Relaxed structures from a DFT study of imidazole adsorbed on hydroxylated α-Al2O3(0001), with 15.3 bridging OH per nm²

They can include metastable forms and reference structures, such as a clean host or a free molecule. Learned potentials proposed many of the starting structures, and made any amorphous part.

The free adsorbate (C3H4N2), relaxed in r2SCAN+rVV10:
9
C3H4N2
C 1.231 0.068 0.057
C 0.212 0.98 0.024
N -0.937 0.229 -0.039
C -0.566 -1.08 -0.041
N 0.737 -1.212 0.016
H 2.29 0.259 0.108
H 0.192 2.055 0.039
H -1.876 0.585 -0.076
H -1.285 -1.883 -0.086

A slab (Al49C3H25N2O84), relaxed in r2SCAN+rVV10 with the first 35 atoms held:
163
Lattice="12.5758 0 0 -6.2879 10.891 0 0 0 28" pbc="T T F"
Al 0.001 0 5
Al 8.085 1.556 5
Al 3.594 3.112 5
Al -0.897 4.668 5
Al 7.187 6.224 5
Al 2.696 7.78 5
Al -1.796 9.335 5
O 11.002 0.59 5.137
O 1.299 1.069 5.137
O 3.871 1.453 5.137
O 6.511 2.146 5.137
O 9.383 2.625 5.137
O -0.621 3.009 5.137
O 2.019 3.702 5.137
O 4.892 4.181 5.137
O 7.464 4.565 5.137
O -2.472 5.258 5.137
O 0.401 5.737 5.137
O 2.972 6.121 5.137
O 5.612 6.814 5.137
O -4.091 7.293 5.137
O -1.519 7.677 5.137
O 1.121 8.369 5.137
O 3.994 8.848 5.137
O 6.565 9.233 5.137
O -3.37 9.925 5.137
O -0.498 10.404 5.137
O 2.074 10.789 5.137
Al 5.391 1.038 6.002
Al 0.899 2.594 6.002
Al 8.984 4.149 6.002
Al 4.492 5.705 6.002
Al 0.001 7.261 6.002
Al -4.49 8.817 6.002
Al 3.594 10.373 6.002
Al 2.694 0.521 6.281
Al 10.781 2.075 6.281
Al 6.289 3.631 6.281
Al 1.797 5.187 6.281
Al -2.695 6.741 6.281
Al 5.39 8.299 6.281
Al 0.9 9.854 6.28
O 4.275 0.066 7.28
O 6.791 0.558 7.277
O 9.601 0.931 7.279
O -0.216 1.623 7.281
O 2.298 2.116 7.277
O 5.108 2.489 7.278
O 7.87 3.175 7.281
O 10.382 3.671 7.278
O 0.614 4.047 7.278
O 3.378 4.733 7.28
O 5.891 5.225 7.277
O 8.698 5.6 7.279
O -1.117 6.291 7.282
O 1.398 6.783 7.278
O 4.208 7.156 7.279
O 6.97 7.844 7.28
O -3.094 8.339 7.28
O -0.285 8.712 7.278
O 2.48 9.4 7.28
O 4.996 9.893 7.281
O -4.776 10.268 7.28
Al 7.186 6.221 8.148
Al 2.695 7.777 8.15
Al -1.797 9.336 8.145
Al 0.002 0.003 8.157
Al 8.091 1.551 8.151
Al 3.594 3.111 8.153
Al -0.898 4.667 8.154
Al 5.391 1.041 8.607
Al 0.895 2.6 8.614
Al 8.982 4.143 8.612
Al 4.486 5.703 8.611
Al -0.007 7.264 8.613
Al -4.492 8.818 8.607
Al 3.599 10.371 8.614
O 8.366 0.116 9.463
O 11.197 0.468 9.471
O 1.114 0.966 9.464
O 3.874 1.686 9.457
O 6.7 2.026 9.467
O 9.204 2.513 9.466
O -0.622 3.238 9.464
O 2.204 3.598 9.466
O 4.708 4.076 9.468
O 7.46 4.776 9.463
O -2.296 5.148 9.467
O 0.208 5.637 9.466
O 2.968 6.345 9.463
O 5.793 6.692 9.467
O 8.287 7.185 9.468
O -1.533 7.907 9.463
O 1.304 8.258 9.467
O 3.811 8.741 9.468
O 6.575 9.443 9.477
O -3.194 9.827 9.473
O -0.678 10.3 9.458
Al 2.701 0.557 10.39
Al 10.797 2.067 10.392
Al 6.29 3.608 10.39
Al 1.791 5.189 10.39
Al -2.71 6.742 10.386
Al 5.394 8.289 10.386
Al 0.905 9.851 10.388
Al 0.011 0.007 10.736
Al 8.077 1.569 10.723
Al 3.577 3.148 10.728
Al -0.931 4.701 10.727
Al 7.15 6.195 10.716
Al 2.674 7.798 10.72
Al -1.804 9.373 10.703
O 4.087 0.003 11.611
O 6.946 0.438 11.608
H 4.836 0.623 11.636
O 9.616 1.09 11.57
O -0.41 1.534 11.62
O 2.431 2.031 11.58
O 5.112 2.64 11.566
O 7.668 3.086 11.627
O -2.048 3.555 11.605
O 0.61 4.229 11.572
O 3.169 4.665 11.63
O 6.031 5.077 11.612
O 8.698 5.794 11.581
O -1.344 6.236 11.615
O 1.545 6.674 11.609
H -0.594 6.853 11.647
O 4.214 7.32 11.568
O 6.735 7.702 11.649
O -3.004 8.282 11.583
O -0.285 8.874 11.56
O 2.275 9.319 11.629
O 5.167 9.766 11.612
H 3.023 9.94 11.648
H 0.345 2.146 11.653
H 8.421 3.701 11.658
H 3.917 5.285 11.653
H 7.587 8.152 11.691
H -4.314 9.668 11.702
O -4.734 10.537 11.655
H 7.339 0.148 12.435
H 2.709 1.693 12.432
H 6.428 4.812 12.446
H 1.934 6.388 12.438
H -2.657 8.007 12.441
H 9.784 1.349 12.475
H 5.282 2.896 12.472
H -1.679 3.296 12.452
H 0.779 4.477 12.48
H 8.858 6.006 12.506
H 4.369 7.584 12.474
H -0.138 9.098 12.478
H 5.544 9.511 12.456
H -4.092 10.277 13.861
H 7.172 8.139 14.135
C -4.353 8.247 14.348
N -3.716 9.444 14.295
C -2.387 9.207 14.544
H -1.661 10.001 14.529
N -3.527 7.262 14.629
C -2.291 7.857 14.76
H -1.412 7.279 14.998

A slab (Al49C3H25N2O84), relaxed in r2SCAN+rVV10 with the first 35 atoms held:
163
Lattice="12.5758 0 0 -6.2879 10.891 0 0 0 28" pbc="T T F"
Al 0.001 0 5
Al 8.085 1.556 5
Al 3.594 3.112 5
Al -0.897 4.668 5
Al 7.187 6.224 5
Al 2.696 7.78 5
Al -1.796 9.335 5
O 11.002 0.59 5.137
O 1.299 1.069 5.137
O 3.871 1.453 5.137
O 6.511 2.146 5.137
O 9.383 2.625 5.137
O -0.621 3.009 5.137
O 2.019 3.702 5.137
O 4.892 4.181 5.137
O 7.464 4.565 5.137
O -2.472 5.258 5.137
O 0.401 5.737 5.137
O 2.972 6.121 5.137
O 5.612 6.814 5.137
O -4.091 7.293 5.137
O -1.519 7.677 5.137
O 1.121 8.369 5.137
O 3.994 8.848 5.137
O 6.565 9.233 5.137
O -3.37 9.925 5.137
O -0.498 10.404 5.137
O 2.074 10.789 5.137
Al 5.391 1.038 6.002
Al 0.899 2.594 6.002
Al 8.984 4.149 6.002
Al 4.492 5.705 6.002
Al 0.001 7.261 6.002
Al -4.49 8.817 6.002
Al 3.594 10.373 6.002
Al 2.695 0.52 6.281
Al 10.78 2.075 6.281
Al 6.289 3.631 6.282
Al 1.798 5.187 6.281
Al -2.694 6.742 6.281
Al 5.39 8.298 6.281
Al 0.9 9.854 6.28
O 4.274 0.065 7.282
O 6.788 0.559 7.279
O 9.597 0.933 7.278
O -0.216 1.622 7.279
O 2.298 2.115 7.278
O 5.105 2.488 7.281
O 7.868 3.177 7.281
O 10.381 3.671 7.277
O 0.615 4.045 7.279
O 3.377 4.733 7.281
O 5.891 5.226 7.278
O 8.699 5.601 7.279
O -1.114 6.289 7.28
O 1.399 6.782 7.278
O 4.208 7.156 7.279
O 6.971 7.845 7.281
O -3.092 8.34 7.279
O -0.283 8.713 7.278
O 2.479 9.4 7.28
O 4.993 9.894 7.277
O -4.774 10.268 7.28
Al 0.001 0 8.148
Al -1.794 9.333 8.146
Al 8.086 1.555 8.152
Al 3.593 3.111 8.152
Al -0.898 4.666 8.151
Al 7.187 6.222 8.152
Al 2.697 7.777 8.152
Al 5.387 1.039 8.612
Al 0.895 2.596 8.611
Al 8.98 4.15 8.612
Al 4.49 5.706 8.613
Al 0.001 7.259 8.61
Al -4.495 8.818 8.612
Al 3.59 10.373 8.611
O 8.359 0.121 9.462
O 11.184 0.479 9.462
O 1.112 0.965 9.462
O 3.868 1.672 9.471
O 6.693 2.033 9.47
O 9.195 2.519 9.465
O -0.624 3.233 9.462
O 2.204 3.589 9.466
O 4.707 4.074 9.467
O 7.462 4.79 9.464
O -2.289 5.146 9.466
O 0.214 5.631 9.466
O 2.971 6.343 9.464
O 5.797 6.702 9.468
O 8.3 7.19 9.468
O -1.522 7.899 9.459
O 1.306 8.257 9.465
O 3.808 8.743 9.465
O 6.563 9.456 9.464
O -3.189 9.814 9.48
O -0.684 10.298 9.467
Al 2.687 0.521 10.39
Al 10.778 2.074 10.388
Al 6.292 3.63 10.391
Al 1.798 5.184 10.39
Al -2.694 6.739 10.386
Al 5.389 8.297 10.392
Al 0.907 9.852 10.387
Al 12.547 0.02 10.713
Al 8.062 1.576 10.725
Al 3.575 3.134 10.723
Al -0.921 4.686 10.722
Al 7.165 6.245 10.724
Al 2.675 7.797 10.724
Al -1.805 9.343 10.707
O 6.934 0.443 11.609
H 4.84 0.601 11.649
O 9.603 1.099 11.565
O -0.426 1.541 11.621
O 2.442 2.002 11.602
H 0.321 2.163 11.642
O 5.112 2.654 11.574
O 7.661 3.098 11.627
O -2.05 3.557 11.604
O 0.62 4.21 11.567
O 3.17 4.652 11.628
O 6.04 5.113 11.61
O 8.708 5.775 11.568
O -1.32 6.21 11.622
O 1.546 6.667 11.608
H -0.561 6.818 11.643
O 4.216 7.323 11.569
O 6.767 7.77 11.624
O -2.927 8.229 11.621
H 7.513 8.394 11.626
O -0.269 8.875 11.56
O 2.273 9.32 11.625
O 5.136 9.781 11.604
O -4.778 10.452 11.582
O -2.2 10.871 11.632
H 8.416 3.71 11.652
H 3.92 5.27 11.655
H 3.028 9.933 11.651
H 7.321 0.159 12.441
H -1.679 3.282 12.446
H 6.421 4.841 12.448
H 1.924 6.391 12.446
H -2.519 7.909 12.431
H 9.78 1.331 12.476
H 2.765 1.772 12.476
H 5.276 2.926 12.477
H 0.784 4.457 12.477
H 8.879 6.006 12.481
H 4.384 7.567 12.479
H -0.079 9.078 12.475
H 5.501 9.522 12.453
H -4.723 10.774 12.484
H -2.753 10.318 13.24
H -4.565 8.588 13.794
N -3.136 10.137 14.179
C -4.104 9.24 14.521
H 4.258 0.675 15.337
C -2.788 10.8 15.329
N -4.389 9.291 15.805
C -3.57 10.263 16.318
H -3.588 10.519 17.365

A slab (Al49C3H25N2O84), relaxed in r2SCAN+rVV10 with the first 35 atoms held:
163
Lattice="12.5758 0 0 -6.2879 10.891 0 0 0 28" pbc="T T F"
Al 0.001 0 5
Al 8.085 1.556 5
Al 3.594 3.112 5
Al -0.897 4.668 5
Al 7.187 6.224 5
Al 2.696 7.78 5
Al -1.796 9.335 5
O 11.002 0.59 5.137
O 1.299 1.069 5.137
O 3.871 1.453 5.137
O 6.511 2.146 5.137
O 9.383 2.625 5.137
O -0.621 3.009 5.137
O 2.019 3.702 5.137
O 4.892 4.181 5.137
O 7.464 4.565 5.137
O -2.472 5.258 5.137
O 0.401 5.737 5.137
O 2.972 6.121 5.137
O 5.612 6.814 5.137
O -4.091 7.293 5.137
O -1.519 7.677 5.137
O 1.121 8.369 5.137
O 3.994 8.848 5.137
O 6.565 9.233 5.137
O -3.37 9.925 5.137
O -0.498 10.404 5.137
O 2.074 10.789 5.137
Al 5.391 1.038 6.002
Al 0.899 2.594 6.002
Al 8.984 4.149 6.002
Al 4.492 5.705 6.002
Al 0.001 7.261 6.002
Al -4.49 8.817 6.002
Al 3.594 10.373 6.002
Al 2.696 0.519 6.281
Al 10.78 2.075 6.281
Al 6.288 3.631 6.281
Al 1.797 5.187 6.282
Al -2.694 6.742 6.281
Al 5.39 8.298 6.281
Al 0.899 9.854 6.281
O 4.276 0.065 7.28
O 6.789 0.559 7.277
O 9.599 0.933 7.28
O -0.217 1.621 7.282
O 2.296 2.115 7.279
O 5.106 2.489 7.278
O 7.869 3.178 7.279
O 10.383 3.671 7.278
O 0.614 4.044 7.281
O 3.376 4.733 7.281
O 5.89 5.227 7.277
O 8.699 5.601 7.279
O -1.114 6.289 7.281
O 1.399 6.782 7.279
O 4.208 7.157 7.279
O 6.971 7.845 7.28
O -3.092 8.338 7.278
O -0.283 8.712 7.279
O 2.479 9.401 7.281
O 4.992 9.896 7.279
O -4.774 10.268 7.278
Al 8.085 1.556 8.148
Al -6.285 10.889 8.145
Al 3.595 3.111 8.152
Al -0.898 4.667 8.152
Al 7.187 6.222 8.151
Al 2.696 7.778 8.152
Al -1.794 9.333 8.152
Al 5.387 1.037 8.611
Al 0.896 2.595 8.612
Al 8.98 4.152 8.611
Al 4.488 5.706 8.612
Al -0.002 7.262 8.613
Al -4.49 8.815 8.611
Al 3.59 10.374 8.612
O 8.36 0.121 9.464
O 11.183 0.479 9.48
O 1.113 0.963 9.467
O 3.868 1.677 9.462
O 6.693 2.035 9.462
O 9.196 2.521 9.462
O -0.623 3.228 9.471
O 2.201 3.589 9.47
O 4.704 4.075 9.465
O 7.46 4.789 9.462
O -2.287 5.145 9.467
O 0.215 5.63 9.467
O 2.971 6.346 9.464
O 5.796 6.702 9.466
O 8.299 7.187 9.466
O -1.521 7.899 9.464
O 1.306 8.258 9.468
O 3.809 8.746 9.468
O 6.563 9.455 9.459
O -3.185 9.812 9.465
O -0.684 10.299 9.466
Al 2.703 0.517 10.387
Al 10.772 2.077 10.39
Al 6.287 3.63 10.388
Al 1.8 5.186 10.391
Al -2.694 6.74 10.39
Al 5.391 8.295 10.386
Al 0.898 9.853 10.392
Al 12.568 0.008 10.707
Al 8.056 1.576 10.713
Al 3.571 3.132 10.725
Al -0.917 4.69 10.723
Al 7.164 6.242 10.722
Al 2.674 7.8 10.724
Al -1.817 9.353 10.724
O 6.933 0.447 11.604
O 9.595 1.117 11.582
O -0.403 1.537 11.631
O 2.443 1.998 11.609
H 0.349 2.158 11.648
O 5.112 2.655 11.565
O 7.659 3.097 11.621
O -2.049 3.558 11.602
H 8.406 3.719 11.642
O 0.621 4.21 11.574
O 3.17 4.654 11.627
O 6.034 5.113 11.605
O 8.704 5.766 11.568
O -1.322 6.208 11.628
O 1.548 6.669 11.61
O 4.217 7.331 11.569
O 6.765 7.766 11.623
O -2.945 8.223 11.608
H 7.523 8.374 11.643
O -0.276 8.879 11.57
O 2.276 9.326 11.625
O 5.157 9.786 11.621
H 3.022 9.949 11.627
O -4.76 10.431 11.56
O -2.218 10.876 11.625
H 4.825 0.598 11.651
H 3.925 5.266 11.652
H -0.572 6.826 11.655
H 2.83 1.715 12.441
H 6.406 4.838 12.446
H 1.93 6.397 12.448
H -2.568 7.947 12.446
H 5.565 9.466 12.431
H 7.298 0.187 12.453
H 9.649 1.441 12.484
H 5.288 2.888 12.476
H -1.726 3.329 12.476
H 0.785 4.482 12.477
H 8.869 6.013 12.477
H 4.387 7.563 12.481
H -0.108 9.123 12.479
H -4.57 10.633 12.475
H 11.626 0.988 13.238
H 3.522 10.157 13.802
N 11.249 0.807 14.18
C 3.992 10.805 14.527
C 11.611 1.464 15.328
H -0.203 2.226 15.333
N 3.717 10.853 15.813
C 10.834 0.928 16.323
H 10.826 1.181 17.37

A slab (Al49C3H25N2O84), relaxed in r2SCAN+rVV10 with the first 35 atoms held:
163
Lattice="12.5758 0 0 -6.2879 10.891 0 0 0 28" pbc="T T F"
Al 0.001 0 5
Al 8.085 1.556 5
Al 3.594 3.112 5
Al -0.897 4.668 5
Al 7.187 6.224 5
Al 2.696 7.78 5
Al -1.796 9.335 5
O 11.002 0.59 5.137
O 1.299 1.069 5.137
O 3.871 1.453 5.137
O 6.511 2.146 5.137
O 9.383 2.625 5.137
O -0.621 3.009 5.137
O 2.019 3.702 5.137
O 4.892 4.181 5.137
O 7.464 4.565 5.137
O -2.472 5.258 5.137
O 0.401 5.737 5.137
O 2.972 6.121 5.137
O 5.612 6.814 5.137
O -4.091 7.293 5.137
O -1.519 7.677 5.137
O 1.121 8.369 5.137
O 3.994 8.848 5.137
O 6.565 9.233 5.137
O -3.37 9.925 5.137
O -0.498 10.404 5.137
O 2.074 10.789 5.137
Al 5.391 1.038 6.002
Al 0.899 2.594 6.002
Al 8.984 4.149 6.002
Al 4.492 5.705 6.002
Al 0.001 7.261 6.002
Al -4.49 8.817 6.002
Al 3.594 10.373 6.002
Al 2.696 0.519 6.281
Al 10.779 2.075 6.281
Al 6.288 3.631 6.281
Al 1.797 5.187 6.282
Al -2.694 6.742 6.281
Al 5.39 8.298 6.281
Al 0.899 9.854 6.281
O 4.276 0.065 7.28
O 6.789 0.559 7.277
O 9.599 0.933 7.28
O -0.217 1.621 7.282
O 2.296 2.115 7.279
O 5.105 2.489 7.278
O 7.869 3.178 7.279
O 10.383 3.671 7.278
O 0.613 4.044 7.281
O 3.376 4.733 7.281
O 5.89 5.227 7.277
O 8.699 5.6 7.279
O -1.114 6.289 7.281
O 1.399 6.782 7.279
O 4.208 7.157 7.279
O 6.97 7.845 7.28
O -3.092 8.338 7.278
O -0.283 8.712 7.279
O 2.479 9.401 7.281
O 4.992 9.895 7.279
O -4.774 10.268 7.278
Al 8.085 1.556 8.148
Al -6.285 10.889 8.145
Al 3.594 3.11 8.152
Al -0.898 4.667 8.152
Al 7.187 6.222 8.151
Al 2.696 7.778 8.153
Al -1.794 9.333 8.152
Al 5.386 1.037 8.611
Al 0.896 2.595 8.612
Al 8.979 4.152 8.611
Al 4.488 5.706 8.612
Al -0.002 7.261 8.613
Al -4.491 8.815 8.611
Al 3.59 10.374 8.612
O 8.36 0.121 9.464
O 11.183 0.479 9.479
O 1.113 0.962 9.466
O 3.868 1.677 9.463
O 6.693 2.035 9.462
O 9.196 2.521 9.462
O -0.623 3.228 9.471
O 2.201 3.589 9.47
O 4.704 4.075 9.465
O 7.46 4.788 9.462
O -2.287 5.145 9.467
O 0.215 5.63 9.468
O 2.971 6.346 9.465
O 5.796 6.702 9.466
O 8.299 7.187 9.466
O -1.521 7.899 9.465
O 1.305 8.258 9.47
O 3.808 8.746 9.469
O 6.563 9.455 9.459
O -3.185 9.812 9.465
O -0.684 10.299 9.466
Al 2.703 0.517 10.387
Al 10.771 2.077 10.39
Al 6.286 3.63 10.389
Al 1.8 5.186 10.391
Al -2.694 6.74 10.391
Al 5.391 8.295 10.387
Al 0.898 9.852 10.392
Al 12.567 0.008 10.707
Al 8.056 1.576 10.713
Al 3.571 3.132 10.725
Al -0.917 4.689 10.724
Al 7.164 6.242 10.723
Al 2.674 7.8 10.725
Al -1.817 9.353 10.724
O 6.934 0.446 11.605
O 9.594 1.117 11.582
O -0.404 1.536 11.629
O 2.443 1.998 11.609
H 0.348 2.157 11.649
O 5.112 2.654 11.565
O 7.658 3.097 11.621
O -2.049 3.558 11.602
H 8.406 3.719 11.643
O 0.621 4.209 11.574
O 3.17 4.654 11.627
O 6.034 5.113 11.605
O 8.704 5.766 11.568
O -1.322 6.207 11.629
O 1.549 6.668 11.611
O 4.217 7.33 11.569
O 6.764 7.766 11.623
O -2.946 8.223 11.608
H 7.522 8.374 11.645
O -0.276 8.879 11.57
O 2.276 9.326 11.627
O 5.156 9.786 11.62
H 3.022 9.948 11.629
O -4.761 10.431 11.56
O -2.218 10.876 11.626
H 4.824 0.598 11.651
H 3.925 5.265 11.652
H -0.572 6.826 11.657
H 2.827 1.716 12.442
H 6.406 4.838 12.446
H 1.935 6.391 12.446
H -2.57 7.947 12.447
H 5.558 9.47 12.434
H 7.307 0.186 12.451
H 9.646 1.434 12.486
H 5.287 2.888 12.476
H -1.731 3.328 12.477
H 0.784 4.48 12.478
H 8.87 6.009 12.478
H 4.391 7.561 12.481
H -0.112 9.13 12.479
H -4.572 10.634 12.476
H 11.606 0.972 13.227
H 3.498 10.147 13.828
N 11.231 0.81 14.172
C 3.964 10.807 14.542
C 11.59 1.485 15.296
H -0.225 2.25 15.287
C 10.076 0.108 15.89
N 10.915 1.088 16.352
H 3.107 10.486 16.55
